Relaxed surfaces of SrBi6P4O20 (P-1)

Miller indices refer to the conventional cell with roughly a = 7.0 Å, b = 7.6 Å, c = 9.2 Å, alpha = 107.2°, beta = 93.5°, gamma = 112.1°. A slab's termination, or an adsorbate's site, needn't be the most stable one. Unless it was free, the lattice is the bulk crystal's, which may come from another functional.

A (001) slab (12 Bi, 40 O, 8 P and 2 Sr atoms), relaxed in r2SCAN:
62
Lattice="6.9791 0 0 -2.8781 7.0605 0 0 0 32.5045" pbc="T T F"
Bi -1.516 6.542 7.971
O -0.626 4.734 8.181
O 3.021 6.942 8.402
O 1.206 2.285 8.694
Bi -1.029 2.804 8.95
O 2.884 0.532 9.172
O 3.573 2.961 9.446
P 2.416 1.97 9.585
P 3.202 6.677 9.894
O -2.303 6.097 9.966
O 2.28 5.645 10.548
O 6.017 0.949 10.675
O -0.747 3.61 10.951
O 2.026 1.967 11.083
Bi 0.044 5.722 11.386
Sr 3.57 3.915 11.862
Bi 0.126 2.142 12.454
O -1.889 5.906 12.674
O 0.985 4.298 12.793
O 4.835 2.202 13.204
O 0.997 6.912 13.34
P 3.885 1.268 13.978
O 2.475 1.901 13.957
P -2.265 5.88 14.171
O 3.594 4.837 14.323
O 0.125 0.204 14.63
Bi 1.175 4.977 14.799
O -1.037 5.463 15.011
O 0.208 2.999 15.143
O 4.31 1.121 15.458
Bi 1.367 1.455 16.11
Bi 5.284 3.18 16.394
O 2.34 3.514 17.047
O -0.537 1.637 17.361
O -2.169 6.233 17.494
Bi 2.598 6.719 17.706
O -0.453 4.431 17.874
O 0.178 6.859 18.181
P -0.941 5.816 18.333
O 4.175 2.734 18.548
P 2.766 3.367 18.526
O 2.775 4.784 19.165
O 1.816 2.433 19.301
O 5.666 0.338 19.711
O -1.318 5.79 19.831
Bi -0.454 2.493 20.05
Sr 3.081 0.72 20.643
Bi 3.728 5.974 21.118
O 4.625 2.668 21.422
O 0.418 1.026 21.554
O 0.634 3.686 21.83
O 1.492 6.051 21.956
O -0.903 5.599 22.539
P 0.571 5.018 22.611
P 4.235 2.666 22.92
O 3.078 1.674 23.059
O 3.767 4.103 23.332
Bi 0.701 1.832 23.554
O 5.445 2.351 23.81
O 0.752 4.754 24.103
O -2.58 6.962 24.323
Bi -1.69 5.154 24.533

A (-211) slab (24 Bi, 80 O, 16 P and 4 Sr atoms), relaxed in r2SCAN:
124
Lattice="10.1341 0 0 4.2692 12.9035 0 0 0 28.3369" pbc="T T F"
O 9.085 9.156 7.741
O 10.916 6.466 8.211
O 6.292 8.251 8.318
O 4.393 6.533 8.502
O 7.446 4.481 8.565
Sr 8.43 6.889 8.638
O 3.623 2.204 8.652
O 0.289 0.047 8.881
P 9.348 9.898 9.011
O 8.744 2.337 9.113
Bi 4.565 4.285 9.076
O 2.273 4.552 9.094
O 10.724 10.617 9.062
P 5.341 7.509 9.219
Bi 8.416 0.079 9.328
O 8.266 10.999 9.337
Bi 4.617 0.418 9.411
P 11.444 5.738 9.407
Bi 12.47 9.04 9.438
Bi 1.53 2.135 9.457
P 7.632 3.332 9.531
Bi 5.77 11.195 9.557
O 6.294 2.531 9.674
O 2.561 0.192 10.029
O 4.49 8.519 10.061
O 10.254 5.169 10.225
O 6.211 6.644 10.214
O 9.33 8.811 10.163
O 13.359 10.961 10.166
O 12.228 6.747 10.31
O 7.914 3.864 10.982
O 2.809 2.627 11.211
O 4.464 4.493 11.351
O 8.517 0.485 11.481
O 4.931 0.539 11.602
O 10.532 2.011 11.62
O 12.017 9.015 11.551
O 5.805 11.23 11.748
O 10.568 11.338 11.925
O 8.426 6.814 12.029
P 3.343 3.721 12.142
Bi 9.5 4.917 12.31
P 9.463 1.299 12.438
Bi 6.361 6.784 12.449
Bi 2.699 7.015 12.432
Bi 9.572 8.74 12.421
O 6.94 9.077 12.421
Bi 12.779 10.874 12.407
O 2.27 4.729 12.571
Sr 2.484 0.554 12.696
Bi 6.471 2.795 12.739
P 9.808 12.448 12.659
P 5.851 10.088 12.82
O 4.485 9.381 12.903
O 10.836 6.947 13.042
O 8.619 2.3 13.247
O 3.956 2.966 13.323
O 10.146 0.32 13.403
O 7.083 4.814 13.359
O 6.485 0.372 13.541
O 8.628 11.902 13.455
O 11.528 9.726 14.171
O 6.113 10.78 14.165
O 6.887 7.23 14.796
O 3.226 7.282 14.934
O 9.013 8.604 14.882
O 6.289 2.789 14.978
O 9.416 4.637 15.013
O 4.753 5.302 15.09
O 2.536 0.656 15.295
O 13.156 11.125 15.434
P 11.79 10.418 15.517
Bi 6.901 4.808 15.598
Sr 10.888 7.049 15.64
P 7.833 8.059 15.678
O 0.968 2.873 15.766
Bi 0.539 0.587 15.905
Bi 7.011 0.818 15.888
P 3.909 6.304 15.899
Bi 4.862 9.632 15.93
O 10.702 11.429 15.916
Bi 8.069 11.767 15.916
Bi 3.872 2.686 16.027
P 10.029 3.881 16.195
O 4.946 0.789 16.308
O 7.073 9.169 16.411
O 11.836 9.276 16.589
O 2.84 5.592 16.717
O 8.441 7.063 16.735
O 5.624 11.491 16.786
O 4.855 7.118 16.856
O 8.908 3.109 16.986
O 10.563 4.976 17.126
O 5.458 3.739 17.355
O 1.144 0.856 18.027
O 7.161 0.958 18.123
O 3.118 2.434 18.112
O 4.282 9.545 18.171
O 8.311 11.695 18.174
O 10.811 7.411 18.308
O 13.151 11.987 18.276
O 7.078 5.071 18.663
P 5.74 4.271 18.806
Bi 11.872 9.312 18.78
P 1.928 1.865 18.93
Bi 11.842 5.468 18.88
Bi 8.755 7.184 18.926
Bi 5.171 11.466 18.898
Bi 4.956 7.523 19.008
O 9.375 9.507 19
P 8.031 0.094 19.117
O 11.099 3.051 19.243
O 4.628 5.266 19.224
Bi 8.807 3.318 19.261
O 6.917 9.889 19.275
P 8.293 10.609 19.326
O 2.949 7.556 19.456
Sr 4.942 0.714 19.698
O 9.749 5.399 19.685
O 8.979 1.07 19.835
O 5.926 3.121 19.772
O 11.349 12.256 20.019
O 2.457 1.137 20.126
O 8.556 11.35 20.596

A (101) slab (18 Bi, 60 O, 12 P and 3 Sr atoms), relaxed in r2SCAN:
93
Lattice="7.6246 0 0 -0.0984 11.8674 0 0 0 30.391" pbc="T T F"
O 1.247 10.957 8.005
O 0.382 1.408 8.333
Bi 0.571 8.927 8.587
O 0.311 4.395 8.661
P 1.379 0.381 8.844
O 2.811 0.966 8.92
O 7.118 6.848 9.049
O 6.454 9.573 9.443
Bi 6.367 2.507 9.484
P 7.487 5.471 9.648
Bi 2.808 4.179 9.927
O 5.603 0.465 10.057
O 1.018 0.011 10.32
O 6.186 4.971 10.335
Sr 5.122 7.607 10.516
O 3.589 9.931 10.511
O 1.075 5.656 10.617
O 1.195 9.029 10.626
O 4.389 2.817 10.685
Bi 3.648 0.747 10.981
O 1.82 2.726 11.1
Bi 6.729 10.922 11.096
P 2.513 9.338 11.414
O 3.561 5.306 11.549
O 7.042 2.451 11.603
O 3.042 7.976 11.935
P 0.797 2.684 12.276
O 5.799 8.965 12.491
O 6.175 6.53 12.57
O 2.147 10.251 12.592
Bi 5.214 4.372 12.71
O 5.194 0.155 12.99
Bi 1.936 6.205 12.977
O 0.833 3.971 13.093
O 1.195 1.535 13.196
P 6.325 7.833 13.378
O 0.181 8.079 13.727
O 4.309 2.4 13.815
P 4.834 1.01 14.223
O 3.592 5.169 14.159
Bi 3.581 9.776 14.435
Bi 0.16 11.593 14.554
O 5.5 7.757 14.68
O 2.678 7.695 14.867
O 3.679 0.297 14.979
O 6.103 1.129 15.107
Sr 2.257 3.007 15.196
O 6.036 4.886 15.284
O 0.835 5.717 15.412
O 1.738 10.187 15.524
O 6.541 10.124 15.711
Bi 4.257 6.288 15.837
Bi 0.835 8.106 15.956
O 0.922 0.845 16.232
P 7.305 5.004 16.168
O 0.206 3.614 16.576
O 4.235 9.802 16.664
P 5.715 10.048 17.013
O 3.32 4.479 17.195
O 3.682 2.043 17.298
O 6.946 5.859 17.401
Bi 2.48 11.676 17.414
Bi 6.925 1.642 17.681
O 2.27 7.63 17.799
O 5.866 11.351 17.821
O 6.242 8.917 17.9
P 3.717 3.33 18.115
O 1.375 9.905 18.456
O 0.953 0.708 18.842
O 5.097 3.563 18.788
P 1.903 8.544 18.977
O 2.695 3.288 19.291
Bi 5.311 6.959 19.295
Bi 0.867 5.267 19.41
O 0.126 3.197 19.706
O 3.439 0.358 19.774
O 3.221 8.853 19.765
O 0.827 7.951 19.88
Sr 6.919 10.275 19.875
O 5.953 1.043 20.056
O 3.497 6.003 20.071
O 6.536 5.549 20.334
Bi 1.706 1.835 20.464
P 4.652 0.543 20.743
Bi 5.773 3.507 20.908
O 5.586 8.308 20.948
O 4.923 11.034 21.342
O 1.704 5.048 21.471
P 3.136 5.633 21.547
O 4.204 1.619 21.73
Bi 3.845 8.954 21.804
O 4.132 4.606 22.058
O 3.17 6.924 22.386

A (1-22) slab (24 Bi, 80 O, 16 P and 4 Sr atoms), relaxed in r2SCAN with the first 52 atoms held:
124
Lattice="10.0689 0 0 1.0023 13.1001 0 0 0 28.1286" pbc="T T F"
O 8.778 7.218 11.741
O 3.882 11.653 11.718
O 3.93 2.363 11.924
O 5.455 7.073 11.852
Bi 10.03 2.802 11.967
O 8.281 12.334 12.03
Bi 2.081 10.298 12.127
P 4.064 3.865 12.242
P 9.375 8.493 12.364
Bi 6.286 11.035 12.372
Sr 6.365 1.654 12.45
Bi 7.446 5.374 12.529
P 4.357 7.916 12.537
P 9.668 12.544 12.659
Bi 1.582 6.111 12.774
Bi 2.699 0.507 12.933
O 5.45 4.075 12.871
O 8.799 0.946 12.977
O 8.276 9.336 13.048
O 2.95 4.299 13.216
O 9.849 4.756 13.183
O 4.954 9.191 13.16
O 10.461 8.139 13.412
O 5.629 12.9 13.462
O 3.646 7.126 13.666
O 9.8 11.742 13.973
O 2.581 12.044 14.156
O 7.733 3.561 14.463
O 0.918 2.548 14.717
O 6.752 10.886 14.667
O 1.529 5.93 14.946
O 8.428 6.388 14.912
O 6.425 1.495 14.968
O 3.102 1.35 15.08
O 2.579 9.741 15.151
Bi 8.679 10.179 15.195
O 5.928 6.612 15.258
Bi 9.796 4.575 15.355
P 2.713 11.242 15.47
P 7.021 2.77 15.591
Bi 3.933 5.313 15.6
Sr 5.014 9.032 15.678
P 2.004 2.193 15.765
Bi 6.095 12.751 15.756
P 7.315 6.821 15.886
Bi 9.297 0.388 16.002
O 4.099 11.452 16.099
Bi 1.348 7.884 16.161
O 7.448 8.323 16.205
O 5.923 3.613 16.276
O 2.6 3.468 16.388
O 8.498 12.133 16.411
O 5.674 10.478 7.911
O 1.49 1.956 8.094
O 4.723 1.022 8.306
O 10.267 9.353 8.319
O 2.206 4.874 8.54
O 7.958 12.824 8.647
O 5.376 4.17 8.684
O 9.683 5.235 8.692
O 6.267 8.092 8.737
O 1.308 12.846 8.69
Bi 2.046 8.622 8.768
P 6.246 9.618 9.013
Bi 3.387 2.837 9.076
P 0.815 1.097 9.189
Bi 7.466 3.607 9.233
P 5.823 0.517 9.262
Sr 8.675 7.538 9.278
P 0.983 5.296 9.36
Bi 9.631 11.26 9.42
O 7.71 9.935 9.455
Bi 4.16 11.776 9.528
Bi 5.043 6.132 9.668
O 1.154 6.846 9.759
O 9.738 1.882 9.894
O 6.4 1.767 10.014
O 2.211 10.345 9.963
O 1.986 0.903 10.241
O 7.017 5.554 10.241
O 5.311 9.933 10.246
O 6.054 12.788 10.366
O 0.974 4.508 10.705
O 3.884 4.66 10.938
O 10.04 9.311 11.225
O 8.066 3.482 11.442
O 3.243 8.264 11.511
O 10.754 12.099 11.648
O 1.626 11.688 16.48
O 8.135 2.422 16.617
O 3.312 7.204 16.687
O 1.339 1.376 16.904
O 7.495 6.026 17.19
O 10.405 6.178 17.424
O 6.326 10.998 17.763
O 6.067 0.753 17.883
O 4.361 5.133 17.887
O 9.392 9.783 17.888
O 4.978 8.919 18.115
O 9.167 0.342 18.165
O 1.64 8.805 18.235
O 10.224 3.841 18.369
Bi 6.335 4.554 18.461
Bi 8.221 12.01 18.6
O 3.668 0.751 18.673
Bi 2.749 12.527 18.709
P 10.396 5.39 18.768
Sr 2.703 3.148 18.85
Bi 3.912 7.08 18.896
P 10.563 9.589 18.94
P 5.555 10.17 18.866
P 5.133 1.068 19.115
Bi 7.991 7.85 19.053
Bi 9.332 2.064 19.36
O 5.112 2.594 19.392
O 1.695 5.452 19.437
O 6.002 6.517 19.445
O 1.003 10.94 19.439
O 4.422 10.962 19.482
O 9.172 5.812 19.588
O 1.112 1.333 19.81
O 6.655 9.664 19.823
O 9.888 8.731 20.034
O 5.704 0.208 20.217
